Relaxed structures: amorphous SiO2/HfO2 with an oxide layer of 75% Mg and 25% Cs

Each slab has the added oxide between SiO2 below and HfO2 above. Learned potentials melted, quenched and relaxed it. DFT then relaxed only its middle, for up to 12 steps.

A slab (Cs2Hf24Mg6O103Si24), relaxed in r2SCAN:
159
Lattice="10.5 0 0 0 10.5 0 0 0 29" pbc="T T F"
O 7.549 8.555 5.363
O 9.002 6.321 5.545
O 10.416 8.448 5.5
O 5.518 10.246 5.707
O 6.22 2.295 5.895
Si 8.935 7.883 5.904
O 3.552 1.296 6.005
O 8.865 1.651 6.088
O 2.268 9.375 6.116
O 0.997 1.225 6.233
O 2.024 6.709 6.157
O 0.493 4.634 6.303
Si 5.123 1.172 6.385
O 8.237 4.099 6.354
Si 1.264 8.144 6.404
Si 6.49 9.203 6.442
Si 2.34 0.419 6.639
Si 7.66 2.62 6.607
Si 9.44 5.14 6.573
Si 1.809 5.321 7.023
Si 10.136 1.412 7.058
O 3.163 4.462 7.326
O 5.609 8.139 7.298
O 8.773 8.165 7.513
O 7.305 10.165 7.49
O 9.89 0.076 7.936
O 5.156 1.197 8.023
O 0.75 8.021 7.953
O 10.246 2.674 8.087
O 9.471 5.821 8.05
O 2.434 0.303 8.249
O 7.465 2.416 8.211
Si 8.641 9.618 8.215
O 1.423 5.681 8.576
O 5.323 3.706 8.723
Si 4.047 4.688 8.718
O 4.529 6.225 8.729
Si 0.167 6.698 8.749
Si 5.025 7.752 8.774
Si 6.013 2.256 8.92
O 3.753 8.69 9.19
Si 2.945 10.072 9.619
Si 10.471 2.749 9.711
O 8.418 9.095 9.743
O 1.541 2.887 10.036
O 6.071 7.997 9.988
O 9.581 4.034 10.125
O 3.364 4.638 10.155
O 7.893 6.253 10.247
O 10.337 6.731 10.307
O 4.036 0.323 10.496
O 6.023 1.9 10.482
Si 7.607 7.855 10.45
O 10.101 1.403 10.575
O 1.612 10.07 10.616
Si 9.279 5.507 10.719
Si 2.536 3.619 11.1
Si 0.461 0.343 11.5
Si 4.748 1.416 11.451
O 3.665 2.61 11.654
O 9.938 9.713 12.021
O 7.869 8.055 12.053
O 1.821 4.438 12.236
O 9.371 5.335 12.282
Cs 4.388 6.232 12.591
O 5.236 0.89 12.839
O 1.002 1.09 12.881
Si 8.766 9.136 12.958
Mg 0.315 4.611 13.316
Mg 8.508 6.431 13.526
O 7.797 10.188 13.646
Mg 6.691 1.268 13.935
O 7.427 3.076 14.088
O 6.871 5.764 14.13
O 9.38 8.162 14.113
Si 0.677 1.496 14.452
O 0.391 3.129 14.617
Si 6.709 4.34 14.822
O 9.94 5.55 14.908
O 9.78 0.932 15.02
O 5.111 4.116 15.109
O 2.282 5.305 15.402
O 1.806 1.056 15.549
Mg 8.464 10.095 15.508
Mg 8.713 2.57 15.577
Mg 9.495 7.211 15.901
Cs 2.514 8.426 15.922
O 7.264 1.153 16.044
Hf 0.655 4.601 16.225
O 7.54 4.275 16.291
Hf 3.772 4.563 16.493
O 8.095 8.441 16.467
O 2.261 3.309 17.123
O 4.229 6.36 17.077
O 10.255 2.908 17.33
O 0.15 6.324 17.323
Hf 1.397 1.456 17.495
O 0.417 10.166 17.59
O 5.312 3.079 17.701
O 5.526 9.975 17.737
Hf 6.641 1.254 17.919
Hf 7.087 8.489 18.142
Hf 6.97 4.588 18.209
O 6.451 6.555 18.184
O 8.035 10.422 18.594
O 7.826 2.699 18.747
O 3.047 1.165 18.755
O 3.382 4.804 18.928
O 3.323 8.259 18.927
O 8.69 5.063 19.033
Hf 4.469 6.584 19.053
O 8.752 8.023 19.127
Hf 9.897 9.851 19.23
Hf 4.141 3.02 19.343
Hf 9.692 3.205 19.308
Hf 10.16 6.529 19.263
Hf 4.256 9.928 19.322
O 0.223 1.369 19.619
O 5.507 1.287 19.76
O 5.699 4.61 19.815
O 0.534 4.701 19.789
O 0.61 8.27 19.809
O 5.708 8.388 19.815
O 4.488 3.021 21.419
O 9.74 3.024 21.409
O 4.489 6.518 21.419
O 9.74 6.516 21.409
O 4.493 10.017 21.417
O 9.743 10.016 21.409
O 1.768 3.012 21.611
O 7.014 3.017 21.614
O 1.768 6.512 21.613
O 7.016 6.515 21.615
O 1.77 10.013 21.608
O 7.017 10.015 21.61
Hf 0.658 1.262 21.893
Hf 5.905 1.265 21.903
Hf 0.654 4.763 21.896
Hf 5.902 4.766 21.904
Hf 0.657 8.261 21.894
Hf 5.906 8.266 21.902
Hf 3.238 3.011 23.003
Hf 8.492 3.016 22.997
Hf 3.24 6.511 23.003
Hf 8.493 6.514 22.998
Hf 3.24 10.011 23
Hf 8.494 10.014 22.995
O 2.093 1.26 23.424
O 4.535 1.265 23.374
O 7.348 1.264 23.424
O 9.787 1.268 23.363
O 2.092 4.76 23.426
O 4.533 4.766 23.377
O 7.346 4.765 23.427
O 9.786 4.768 23.37
O 2.093 8.264 23.425
O 4.535 8.264 23.374
O 7.347 8.267 23.425
O 9.788 8.264 23.365

A slab (Cs2Hf24Mg6O103Si24), relaxed in r2SCAN:
159
Lattice="10.5 0 0 0 10.5 0 0 0 29" pbc="T T F"
O 5.884 4.93 5.386
O 6.747 2.186 5.472
O 7.482 9.965 5.538
O 4.007 6.961 5.67
O 6.456 7.503 5.684
O 4.28 2.982 5.835
O 2.08 8.963 5.878
O 2.395 1.121 5.954
Si 5.82 3.424 6.042
O 1.711 3.65 6.038
O 1.597 6.34 6.008
Si 5.43 6.338 6.114
Si 7.099 0.85 6.338
Si 7.484 8.54 6.35
Si 2.645 7.499 6.36
O 8.898 7.745 6.397
Si 2.865 2.581 6.475
O 9.919 5.189 6.457
Si 1.023 4.974 6.649
Si 1.762 10.338 6.709
O 0.201 0.15 7.038
O 5.765 0.5 7.238
Si 9.241 6.435 7.287
O 8.332 1.097 7.358
O 6.34 3.605 7.583
O 5.428 6.012 7.729
O 7.07 8.876 7.898
O 7.943 5.783 7.978
O 2.886 7.628 7.965
O 3.097 2.569 8.074
Si 9.657 0.679 8.169
O 2.472 10.2 8.152
O 1.308 4.886 8.251
Si 6.574 5.019 8.365
O 10.321 6.966 8.408
Si 6.027 9.979 8.489
Si 3.154 8.936 8.886
O 10.076 2.051 8.963
O 4.735 9.194 9.017
Si 0.259 5.639 9.312
O 9.52 9.997 9.266
O 6.675 0.386 9.631
Si 2.829 2.471 9.605
O 9.785 4.377 9.562
O 6.359 4.796 9.93
Si 10.328 2.987 10.269
O 1.576 3.066 10.276
O 4.045 1.957 10.437
O 2.553 8.781 10.359
O 0.412 6.212 10.817
O 7.37 2.622 10.949
Si 9.487 9.607 10.861
O 9.032 8.044 10.996
Si 7.098 1.009 11.069
Si 7.17 4.244 11.268
Cs 3.549 6.128 11.405
O 8.367 0.107 11.547
O 8.319 5.392 11.477
O 0.472 9.884 11.504
O 9.959 2.664 11.722
Si 9.482 6.588 11.679
Si 2.026 9.422 11.808
O 5.762 0.729 11.989
Si 4.243 1.297 11.992
O 3.01 0.256 12.054
O 6.129 4.276 12.493
O 4.17 2.514 13.021
O 2.208 8.372 12.955
O 9.8 6.775 13.183
Si 5.015 3.816 13.638
O 4.007 5.006 13.877
Cs 10.478 2.089 14.556
Mg 9.014 7.264 14.81
Mg 1.932 7.896 14.822
O 5.8 3.416 14.987
O 7.583 8.456 15.412
O 6.321 6.103 15.55
Mg 4.226 5.752 15.656
O 0.112 7.814 15.729
O 4.833 8.189 15.699
O 9.246 5.35 15.759
O 2.36 6.314 15.975
Si 6.324 7.654 16.047
O 2.296 9.429 15.992
Hf 7.467 4.422 16.093
O 9.508 10.365 16.246
O 3.707 1.275 16.407
Mg 5.664 1.927 16.354
O 7.722 2.508 16.386
Hf 0.431 6.051 16.771
Hf 4.067 9.712 16.936
O 5.965 0.031 16.977
Hf 0.588 9.52 17.084
Hf 7.942 9.753 17.279
O 4.502 5.181 17.558
O 6.677 7.901 17.647
O 1.255 0.806 17.814
O 1.626 4.601 17.805
O 7.202 4.479 17.992
O 1.323 7.625 17.959
Hf 2.975 1.859 18.186
O 4.016 8.11 18.314
O 9.421 8.811 18.347
O 4.918 2.622 18.426
Mg 8.123 2.646 18.391
Hf 3.02 6.294 18.387
O 7.774 0.743 18.602
O 9.951 5.871 18.599
O 3.944 0.259 18.859
O 9.846 2.742 19.144
Hf 5.663 4.478 19.299
Hf 5.911 0.894 19.425
Hf 0.479 4.266 19.47
Hf 5.669 7.669 19.508
Mg 0.363 1.021 19.624
Hf 0.139 7.753 19.587
O 1.882 2.64 19.872
O 4.326 6.029 19.879
O 1.063 9.514 19.899
O 6.789 2.695 20.01
O 1.599 6.134 20.021
O 6.852 6.118 19.975
O 6.467 9.485 19.96
O 0.35 0.848 21.609
O 5.602 0.845 21.611
O 0.346 4.335 21.62
O 5.597 4.335 21.613
O 0.349 7.834 21.609
O 5.6 7.835 21.607
O 2.875 0.838 21.8
O 8.125 0.842 21.808
O 2.871 4.334 21.814
O 8.122 4.338 21.817
O 2.871 7.832 21.798
O 8.122 7.84 21.805
Hf 1.755 2.585 22.099
Hf 7.007 2.589 22.101
Hf 1.754 6.082 22.099
Hf 7.007 6.088 22.096
Hf 1.759 9.586 22.087
Hf 7.01 9.59 22.095
Hf 4.341 0.835 23.191
Hf 9.594 0.839 23.194
Hf 4.342 4.333 23.196
Hf 9.591 4.338 23.203
Hf 4.34 7.833 23.186
Hf 9.591 7.838 23.192
O 0.383 2.585 23.573
O 3.191 2.581 23.625
O 5.631 2.587 23.571
O 8.443 2.588 23.63
O 0.381 6.09 23.57
O 3.192 6.088 23.622
O 5.63 6.087 23.563
O 8.441 6.093 23.624
O 0.383 9.59 23.554
O 3.192 9.583 23.612
O 5.63 9.586 23.558
O 8.444 9.589 23.623

A slab (Cs2Hf24Mg6O103Si24), relaxed in r2SCAN:
159
Lattice="10.5 0 0 0 10.5 0 0 0 28" pbc="T T F"
O 0.84 8.941 5.081
O 9.098 7.178 5.324
O 3.725 9.862 5.345
O 5.346 7.885 5.401
O 6.382 10.398 5.535
O 1.665 0.791 5.648
O 8.989 4.465 5.586
O 8.192 1.866 5.741
O 2.261 3.598 5.813
O 4.191 5.452 5.777
O 6.791 5.821 5.801
Si 2.143 9.735 5.786
Si 9.937 8.491 5.86
Si 5.168 9.394 5.968
O 8.937 9.77 5.95
Si 8.383 5.905 6.071
Si 7.77 0.373 6.249
Si 5.375 6.476 6.199
Si 1.586 2.216 6.41
Si 9.028 3.075 6.438
O 0.037 2.566 6.616
Si 2.922 4.879 6.604
O 1.899 6.135 6.843
O 2.336 8.826 7.147
O 10.449 7.977 7.315
Si 1.474 7.513 7.623
O 5.347 9.317 7.597
O 8.534 5.994 7.696
O 7.542 0.557 7.845
O 2.355 1.893 7.797
O 5.153 6.781 7.796
O 8.458 3.424 7.936
O 3.437 4.273 8.035
Si 5.214 8.133 8.711
Si 8.52 4.809 8.806
Si 2.932 2.97 8.85
O 4.372 2.342 9.322
O 1.573 7.55 9.259
Si 7.787 0.49 9.416
O 9.988 4.812 9.511
O 6.544 7.757 9.55
O 8.331 9.494 9.634
O 7.371 4.747 9.926
O 4.165 8.44 9.867
O 9.149 7.011 9.986
O 9.063 1.282 10.056
O 6.413 0.867 10.193
O 2.092 3.161 10.206
Si 7.977 8.047 10.194
Si 4.965 1.522 10.565
O 0.35 9.723 10.582
Si 1.141 8.289 10.673
O 3.92 0.326 10.931
Si 10.089 5.756 10.859
Si 10.026 0.548 11.146
Cs 3.567 5.614 11.283
Si 3.923 9.253 11.274
O 0.506 7.041 11.524
O 0.586 4.604 11.649
Si 7.397 4.882 11.566
O 2.427 8.704 11.596
O 0.497 1.725 11.7
Si 1.314 3.17 11.688
O 7.76 8.233 11.809
O 5.02 2.497 11.853
O 8.862 5.535 11.986
O 6.226 5.824 12.018
O 7.391 3.399 12.222
O 9.155 10.444 12.415
O 4.891 8.973 12.529
Si 6.131 2.744 13.032
O 2.233 3.219 13.025
Mg 6.118 7.435 13
Si 8.51 9.067 13.009
Mg 9.884 6.258 13.597
O 6.5 1.315 13.701
O 9.548 8.189 13.854
O 7.224 9.067 14.008
Cs 1.35 10.357 14.07
O 5.704 3.748 14.225
O 3.265 5.977 14.356
O 0.523 5.037 14.509
Hf 5.427 10.115 14.517
Hf 2.255 4.324 14.818
O 6.086 6.662 14.824
O 8.574 5.841 15.027
O 4.047 0.945 15.096
O 8.383 3.305 15.312
Mg 7.951 7.678 15.36
O 4.324 8.754 15.39
Mg 7.145 1.827 15.546
Hf 6.882 4.79 15.54
Hf 4.244 6.795 15.895
O 6.638 0.009 16.133
O 1.081 3.206 16.21
Hf 9.829 4.47 16.202
O 3.074 5.035 16.762
Hf 3.479 0.557 16.935
O 6.324 3.045 16.898
O 0.332 6.108 16.982
O 1.679 10.19 16.957
O 5.604 5.684 17.054
O 7.589 7.849 17.221
O 8.155 5.017 17.447
O 3.236 2.346 17.743
Mg 4.621 3.889 17.667
O 3.406 7.465 17.725
O 9.014 10.038 17.802
O 9.636 3.013 17.929
Hf 6.974 9.789 18.009
O 4.777 10.167 18.039
Hf 1.23 2.797 18.194
Hf 1.8 6.297 18.18
Hf 6.982 6.352 18.421
Hf 0.321 9.8 18.37
Hf 7.659 2.991 18.506
O 6.915 1.15 18.91
O 0.975 8.022 19.031
O 0.897 1.044 19.099
O 6.286 4.428 19.125
O 1.324 4.539 19.072
O 6.038 8.101 19.104
Mg 4.069 8.739 19.086
O 2.455 2.778 20.696
O 7.703 2.789 20.687
O 2.457 6.284 20.694
O 7.707 6.275 20.687
O 2.453 9.78 20.695
O 7.701 9.777 20.687
O 5.177 2.782 20.882
O 10.429 2.782 20.882
O 5.18 6.281 20.88
O 10.432 6.283 20.887
O 5.176 9.782 20.883
O 10.427 9.782 20.881
Hf 1.046 1.032 21.178
Hf 6.293 1.032 21.17
Hf 1.049 4.532 21.178
Hf 6.3 4.531 21.173
Hf 1.048 8.033 21.18
Hf 6.296 8.032 21.169
Hf 3.715 2.78 22.278
Hf 8.962 2.781 22.271
Hf 3.717 6.28 22.276
Hf 8.961 6.279 22.273
Hf 3.711 9.78 22.278
Hf 8.96 9.78 22.27
O 2.42 1.03 22.649
O 7.67 1.033 22.635
O 2.426 4.533 22.648
O 7.673 4.533 22.648
O 7.671 8.029 22.639
O 4.863 1.031 22.702
O 10.11 1.031 22.7
O 4.867 4.53 22.7
O 10.114 4.529 22.701
O 2.423 8.033 22.651
O 4.865 8.03 22.699
O 10.112 8.033 22.703

A slab (Cs2Hf24Mg6O103Si24), relaxed in r2SCAN:
159
Lattice="10.5 0 0 0 10.5 0 0 0 29" pbc="T T F"
O 9.739 0.756 5.336
O 1.187 9.284 5.466
O 8.251 6.157 5.747
O 9.006 8.667 5.664
O 8.738 3.546 5.763
Si 10.173 9.781 5.922
O 2.245 6.961 6.123
O 3.973 8.956 6.065
O 6.047 0.08 6.181
Si 9.345 2.083 6.247
O 5.645 2.652 6.272
O 3.972 4.904 6.272
O 6.487 8.022 6.334
Si 2.411 8.58 6.337
Si 8.047 7.609 6.461
Si 8.325 4.835 6.684
Si 5.438 9.182 6.74
O 3.032 2.526 6.79
O 0.265 2.458 6.913
Si 4.377 3.445 6.904
Si 6.451 1.424 6.984
O 8.058 1.578 7.107
Si 2.793 5.747 7.051
Si 1.647 2.975 7.545
O 1.712 4.614 7.523
O 6.914 4.845 7.531
O 10.213 9.863 7.543
O 9.506 5.06 7.797
O 2.159 9.079 7.873
O 8.411 7.379 8.07
O 3.34 6.514 8.363
O 5.422 9.258 8.383
O 5.941 1.275 8.517
O 4.755 3.789 8.464
O 0.404 7.352 8.466
Si 0.667 8.96 8.487
Si 9.608 6.411 8.695
Si 6.05 4.673 8.912
O 1.731 2.239 8.974
Si 5.259 0.085 9.377
O 5.627 6.163 9.461
O 3.677 0.463 9.578
Si 4.076 6.487 9.807
O 0.442 9.451 9.978
Si 2.6 1.523 10.136
O 6.764 3.833 10.054
O 9.45 6.087 10.259
O 6.088 0.234 10.725
O 1.019 4.445 10.65
O 3.484 5.304 10.702
O 3.996 7.785 10.805
O 3.269 2.765 10.925
Mg 6.494 2.196 10.98
O 1.669 0.789 11.253
Si 2.513 4.178 11.277
Cs 7.284 8.199 11.344
Si 10.29 5.229 11.382
Si 0.892 9.891 11.465
O 9.291 4.135 12.032
O 1.85 8.664 12.075
Si 3.379 8.087 12.32
O 0.288 6.243 12.523
O 10.187 9.805 12.496
O 7.075 3.152 12.884
O 2.367 4.188 12.854
O 4.194 9.367 12.899
O 5.322 1.27 13.168
Mg 0.15 8.059 13.21
Si 8.331 4.223 13.333
O 3.321 6.816 13.308
O 7.808 5.773 13.577
Si 4.341 0.129 13.925
Mg 1.65 5.707 13.939
Si 6.011 2.502 13.985
Mg 3.068 2.904 14.123
O 3.026 0.958 14.295
O 4.931 3.651 14.35
Mg 4.535 5.686 14.601
O 8.969 3.674 14.683
O 0.73 7.399 14.898
O 8.107 8.868 14.899
O 5.647 7.27 15.027
O 6.83 1.83 15.221
Hf 7.566 6.878 15.247
O 5.174 10.046 15.215
O 2.155 4.144 15.336
Cs 0.259 0.881 15.377
Hf 7.017 10.18 15.954
Mg 7.717 3.374 16.096
O 6.796 5.193 16.276
O 3.569 6.253 16.339
Si 0.205 7.319 16.407
O 9.194 6.642 16.529
Hf 4.743 7.803 16.82
Hf 2.384 4.714 17.117
O 0.985 6.117 17.169
O 6.761 8.535 17.2
O 0.313 8.653 17.318
O 7.557 0.651 17.584
O 3.796 9.353 17.551
O 0.525 3.646 17.726
O 4.234 3.993 17.74
O 7.646 3.425 18.024
Hf 6.15 5.002 18.212
Hf 9.661 5.251 18.338
O 5.355 6.836 18.474
O 7.792 6.119 18.867
O 2.535 1.418 19.071
O 5.29 1.323 19.213
Hf 7.534 1.808 19.178
O 9.467 1.378 19.349
Hf 7.17 8.042 19.251
Hf 0.344 8.466 19.344
Hf 3.88 10.232 19.254
Hf 0.567 2.547 19.43
Hf 3.975 2.886 19.431
O 0.008 6.596 19.372
O 8.953 9.013 19.716
O 2.222 3.928 19.818
O 5.682 9.261 19.848
O 5.704 3.969 19.894
O 9.551 4.004 19.87
O 2.14 9.299 19.86
O 0.427 2.705 21.506
O 3.952 2.705 21.508
O 7.44 2.703 21.511
O 0.442 7.955 21.504
O 3.962 7.957 21.501
O 7.452 7.954 21.506
O 0.445 5.23 21.704
O 3.95 5.232 21.704
O 7.446 5.233 21.71
O 0.443 10.483 21.697
O 3.948 10.484 21.695
O 7.446 10.484 21.703
Hf 2.195 4.124 21.988
Hf 5.698 4.119 21.997
Hf 9.192 4.118 21.994
Hf 2.196 9.374 21.981
Hf 5.699 9.37 21.985
Hf 9.194 9.369 21.987
Hf 0.439 1.456 23.089
Hf 3.944 1.455 23.089
Hf 7.442 1.456 23.096
Hf 0.448 6.708 23.09
Hf 3.953 6.71 23.089
Hf 7.451 6.71 23.096
O 2.193 0.315 23.507
O 5.69 0.309 23.512
O 9.195 0.31 23.514
O 2.187 2.754 23.456
O 5.692 2.752 23.474
O 9.186 2.753 23.472
O 2.199 5.568 23.513
O 5.697 5.564 23.521
O 9.201 5.562 23.518
O 2.203 8.008 23.453
O 5.703 8.006 23.464
O 9.199 8.005 23.467

A slab (Cs2Hf24Mg6O103Si24), relaxed in r2SCAN:
159
Lattice="10.5 0 0 0 10.5 0 0 0 28" pbc="T T F"
O 0.157 7.94 5.047
O 8.508 2.124 5.079
O 2.84 7.321 5.129
O 8 7.351 5.09
O 0.565 1.267 5.234
O 2.162 9.77 5.243
O 5.884 2.443 5.319
O 5.411 6.386 5.294
O 3.276 1.653 5.45
O 7.429 4.682 5.447
O 9.048 9.944 5.445
Si 1.643 8.293 5.626
Si 9.534 1 5.712
Si 9.2 8.319 5.696
Si 7.337 3.072 5.753
Si 6.974 6.236 5.766
Si 1.981 0.748 5.859
Si 3.934 6.487 5.988
O 3.195 5.057 6.214
Si 4.66 1.943 6.268
O 4.979 0.571 7.084
O 1.437 8.235 7.223
O 9.583 1.3 7.316
O 9.196 7.953 7.299
O 7.467 2.858 7.361
O 4.41 3.12 7.358
O 7.012 6.582 7.367
O 4.149 7.168 7.43
O 1.915 0.639 7.504
Si 3.121 4.091 7.502
O 1.792 3.168 7.633
O 7.395 0.229 7.931
Si 8.22 1.629 8.119
Si 5.835 0.018 8.337
Si 8.152 7.243 8.327
Si 1.863 1.843 8.596
O 5.506 8.999 8.708
O 3.16 4.966 8.823
Si 1.582 8.225 8.8
Si 4.44 7.804 8.864
O 8.87 6.021 9.186
O 3.087 8.553 9.336
O 1.295 6.727 9.37
O 5.615 1.113 9.545
O 3.207 1.91 9.464
O 8.376 2 9.644
O 7.752 8.226 9.566
O 0.558 9.215 9.552
O 0.675 1.738 9.667
O 4.88 6.568 9.869
Si 4.002 5.198 10.143
Si 4.551 2.089 10.33
O 4.76 3.795 10.485
Si 9.023 5.563 10.741
Si 1.372 6.428 10.959
O 8.319 4.177 11.068
Si 8.325 2.535 11.171
Si 7.981 8.286 11.178
Si 0.409 9.229 11.178
Si 0.718 1.702 11.314
O 0.077 5.502 11.254
O 2.864 5.702 11.307
O 9.325 9.106 11.523
O 0.972 0.114 11.746
O 8.243 6.713 11.683
O 1.198 7.871 11.725
O 4.47 1.494 11.797
O 9.711 2.038 11.837
O 7.076 2.047 12.008
O 1.733 2.707 11.954
O 6.725 8.966 11.97
Mg 5.934 0.418 12.596
Mg 3.275 2.43 13.006
O 5.595 6.775 12.994
Mg 4.034 5.668 13.176
Si 5.954 8.295 13.416
Mg 6.224 2.949 13.634
O 4.436 3.824 13.761
Mg 7.49 6.117 13.755
O 4.907 9.444 13.767
O 7.393 4.263 14.307
O 6.158 1.14 14.422
O 2.962 1.259 14.422
O 7.208 8.103 14.408
Cs 0.329 2.423 14.805
O 3.125 5.896 14.766
Hf 4.354 0.544 15.444
O 8.482 6.194 15.495
Hf 3.848 4.439 15.817
Mg 7.492 0.752 15.893
Cs 1.46 7.702 15.966
Hf 7.692 4.482 16.292
O 4.637 2.438 16.397
O 8.303 2.466 16.35
O 8.588 9.672 16.351
Hf 7.806 7.8 16.471
O 2.139 3.782 16.573
O 5.725 4.954 16.617
O 3.036 10.133 16.817
O 5.936 0.398 17.021
O 5.809 7.973 16.968
O 9.407 4.435 17.461
O 3.594 5.739 17.629
O 9.478 7.68 17.667
O 0.278 0.838 17.873
O 7.424 6.113 18.002
Hf 5.421 2.205 18.232
Hf 9.246 2.415 18.209
Hf 5.367 6.421 18.168
Hf 9.403 9.725 18.297
Hf 2.124 4.492 18.415
Hf 2.123 0.055 18.485
O 8.179 0.78 18.523
Hf 5.647 9.573 18.468
O 0.884 6.016 18.639
Hf 9.465 5.963 18.71
O 7.323 3.17 18.841
O 4.244 0.68 18.931
O 3.997 3.399 18.931
O 7.482 8.748 18.916
O 0.815 9.057 18.899
O 0.591 3.197 19.001
O 4.286 8.194 18.967
O 2.333 4.657 20.556
O 5.83 4.664 20.554
O 9.332 4.658 20.551
O 2.334 9.906 20.555
O 5.831 9.913 20.552
O 9.328 9.909 20.552
O 2.331 2.128 20.748
O 5.83 2.136 20.746
O 9.332 2.131 20.748
O 2.331 7.378 20.749
O 9.331 7.381 20.743
O 5.831 7.386 20.753
Hf 0.582 3.245 21.038
Hf 4.08 3.249 21.037
Hf 7.581 3.25 21.035
Hf 0.582 8.495 21.035
Hf 4.079 8.498 21.039
Hf 7.582 8.5 21.035
Hf 2.33 0.659 22.14
Hf 5.83 0.663 22.136
Hf 9.329 0.66 22.137
Hf 2.33 5.909 22.141
Hf 5.83 5.912 22.14
Hf 9.33 5.911 22.135
O 0.581 4.615 22.509
O 4.082 4.617 22.512
O 7.581 4.617 22.509
O 0.579 9.865 22.506
O 4.082 9.867 22.513
O 7.581 9.867 22.51
O 0.581 1.807 22.567
O 4.08 1.808 22.564
O 7.58 1.81 22.561
O 0.578 7.058 22.564
O 4.079 7.058 22.567
O 7.584 7.06 22.562

A slab (Cs2Hf24Mg6O103Si24), relaxed in r2SCAN:
159
Lattice="10.5 0 0 0 10.5 0 0 0 29" pbc="T T F"
O 2.934 7.616 5.233
O 2.021 5.082 5.386
O 2.283 10.496 5.601
O 10.009 3.853 5.752
O 4.697 5.555 5.791
Si 3.159 6.142 5.917
O 1.854 2.555 6.006
O 7.084 4.106 6.007
Si 2.674 8.983 6.115
Si 1.091 3.98 6.185
O 6.705 0.15 6.365
Si 2.622 1.268 6.585
O 4.266 1.364 6.572
Si 8.585 3.684 6.598
O 9.384 10.019 6.561
Si 6.032 5.204 6.681
O 4.204 9.258 6.692
O 8.49 2.088 6.942
O 6.965 6.523 6.934
O 1.292 8.655 6.946
Si 5.177 0.056 6.972
Si 8.154 0.487 7.093
O 9.471 7.399 7.165
Si 10.236 8.835 7.357
O 2.877 6.383 7.504
O 1.141 4.42 7.751
O 8.774 4.814 7.778
Si 8.352 6.4 7.797
O 2.164 1.002 8.144
O 5.543 4.683 8.155
O 5.476 10.496 8.534
Si 2.068 5.465 8.567
O 8.065 0.122 8.671
O 10.206 9.215 8.938
O 6.447 2.296 9.157
O 8.051 6.83 9.336
Si 6.648 0.696 9.424
Si 6.218 3.865 9.46
O 3.053 4.716 9.534
O 0.943 6.198 9.544
Si 2.472 0.687 9.658
O 2.195 9.587 9.887
O 7.652 4.369 10.011
Cs 4.645 7.947 10.123
O 3.691 1.489 10.167
Si 0.574 9.618 10.248
O 0.885 1.024 10.302
Si 8.039 5.825 10.624
Mg 3.463 3.33 10.72
O 0.525 3.76 10.734
O 5.296 4.103 10.817
O 6.43 0.259 10.949
Si 0.543 5.414 10.936
O 9.495 5.805 11.309
Si 0.682 2.303 11.416
O 6.759 6.195 11.576
O 0.131 9.192 11.659
O 2.193 2.362 12.051
O 1.601 5.802 12.071
O 9.921 1.846 12.235
Si 5.639 5.098 12.167
O 4.225 5.842 12.45
Si 6.069 0.5 12.566
O 4.787 1.587 12.706
O 2.855 8.121 12.777
Si 2.775 6.527 12.989
O 7.509 1.171 13.072
Si 3.203 1.649 13.249
O 6.277 4.29 13.333
O 5.644 9.694 13.355
Mg 0.951 9.32 13.456
O 2.62 0.214 13.628
Si 9.144 1.319 13.598
Mg 3.876 9.231 14.106
O 9.925 0.079 14.205
Mg 7.068 2.854 14.248
O 3.055 2.883 14.257
O 2.46 6.281 14.517
O 8.962 2.588 14.558
O 9.998 5.407 15.334
Cs 6.81 6.643 15.292
O 0.85 8.522 15.321
O 6.297 1.652 15.546
O 1.058 1.993 15.844
Si 2.422 2.876 15.781
Hf 0.932 6.553 15.841
Mg 10.095 3.509 15.889
O 4.384 9.203 16.085
Mg 0.353 10.481 16.06
O 2.086 4.42 16.243
O 4.776 4.562 16.373
O 3.691 2.103 16.51
Hf 5.982 10.401 16.501
O 7.552 9.307 16.807
Hf 5.81 3.07 17.036
O 7.54 4.033 16.975
O 2.121 6.817 17.597
Hf 3.425 4.98 17.816
O 9.991 6.75 17.796
O 9.987 10.204 17.836
O 10.095 3.692 17.864
Hf 3.471 8.467 17.932
O 5.561 1.117 17.961
O 2.349 10.211 18.049
O 4.612 6.705 18.155
O 2.35 3.17 18.336
Hf 8.655 5.064 18.322
O 7.481 6.826 18.324
Hf 8.765 8.538 18.271
Hf 3.366 1.43 18.409
O 4.928 3.675 18.82
O 5.118 9.17 18.907
Hf 0.686 3.314 19.505
Hf 0.968 6.771 19.471
Hf 5.95 7.301 19.573
O 10.422 8.478 19.634
O 2.323 5.166 19.71
Hf 0.408 10.471 19.663
O 2.749 8.112 19.84
O 7.542 9.057 19.842
O 1.82 1.503 19.88
O 7.564 4.427 19.941
O 9.811 1.669 20.043
O 10.09 5.148 19.994
O 4.388 1.308 20.115
Hf 5.769 3.673 20.695
O 4.96 5.676 20.748
Hf 5.789 10.383 20.694
O 6.748 1.868 20.94
O 7.301 6.818 21.155
O 5.267 8.312 21.373
O 1.74 10.121 21.372
O 1.375 3.477 21.497
O 1.594 6.737 21.512
O 9.751 10.096 21.495
Hf 2.952 1.485 21.634
O 9.637 6.955 21.749
Hf 8.557 1.342 21.786
O 4 3.303 21.786
Hf 2.894 5.097 21.811
Hf 8.59 5.165 21.751
Hf 3.183 8.521 21.82
O 9.246 3.26 21.991
O 4.178 10.445 22.058
Hf 8.253 8.464 22.157
O 7.25 10.258 22.154
O 6.681 4.677 22.531
Hf 5.808 6.541 22.61
O 3.812 6.688 22.872
Hf 0.558 10.194 23.084
Hf 0.383 3.309 23.191
Hf 0.497 6.847 23.21
O 1.771 1.526 23.297
O 9.767 1.344 23.479
O 1.763 4.952 23.52
O 9.787 5.135 23.532
O 1.852 8.573 23.45
O 7.083 7.668 23.562
O 9.825 8.605 23.635
